MgAlGaSe2Te2 (C2)

This crystal was derived from MgGa2Se2Te2 (C2; itself a constructed crystal) by replacing 50% of the Ga by Al in an ordered pattern.

Method
The geometry is from HSE06 (VASP, 450 eV cutoff) under symmetry constraints. Single-point runs followed with MS2 (GPAW). Values from r2SCAN (VASP) and the machine-learned potential PET-OMat-S+D3(BJ) follow a separate relaxation.

Computing times, on virtual CPUs of a shared Intel Xeon server
Method | k-points | One run
HSE06 (VASP) | 2×2×2 | not given
r2SCAN (VASP) | 5×5×7 | not given
MS2 (GPAW) | 5×5×7 | 3 min on 6 CPUs
mTASK (VASP) | 5×5×7 | not given
DD-r2SCANH (VASP) | 3×3×4 | not given
PET-OMat-S+D3(BJ) | n/a | under 1 s on 1 CPU
One run is the wall time to compute the 7-atom cell from scratch, at fixed geometry with those k-points, plus any analysis of its bands, orbitals and charges, which differs between methods. One run of DD-r2SCANH (VASP) leaves out the run for its permittivity. Semilocal runs correct the energies, forces and stresses of HSE06 (VASP) for a coarse k-mesh, and a single run's time leaves them out.

Spin-orbit coupling is left out of the properties listed below, though the crystal holds Te. The HSE06 k-mesh is coarse, which can put its gap about 0.1 eV off.

Structure
Monoclinic, C2 (No. 5), with a = 8.342 Å, b = 11.233 Å, c = 5.938 Å, β = 133.1°
Mg 2a (0, 0.0010, 0)
Al 2a (0, 0.5064, 0)
Ga 2b (0, 0.2692, 1/2)
Se 4c (0.275, 0.8806, 0.017)
Te 4c (0.275, 0.1473, 0.519)

Mg has 2 Se at 2.60 and 2 Te at 2.80 Å; Al has 2 Se at 2.41 and 2 Te at 2.62 Å; Ga has 2 Se at 2.44 and 2 Te at 2.61 Å.

Properties
Property | HSE06 | r2SCAN | PET-OMat-S+D3(BJ) | MS2
Band gap (eV) | 2.67 | 2.21 | n/a | 2.15
Formation energy (eV/atom) | −0.837 | −0.840 | −0.656 | n/a
Volume per atom (Å³) | 29.04 | 29.15 | 28.10 | n/a
Bulk modulus (GPa) | 38 | 34 | 33 | n/a
Shear modulus (GPa) | 19 | 19 | 17 | n/a
Debye temperature from elasticity (K) | 223 | 223 | 214 | n/a

In HSE06 the valence edge is mainly Te p; the conduction edge is mainly Ga s and Te p.

Stability
At 0 K, PBEsol in the program GPAW finds no imaginary vibration at the zone centre.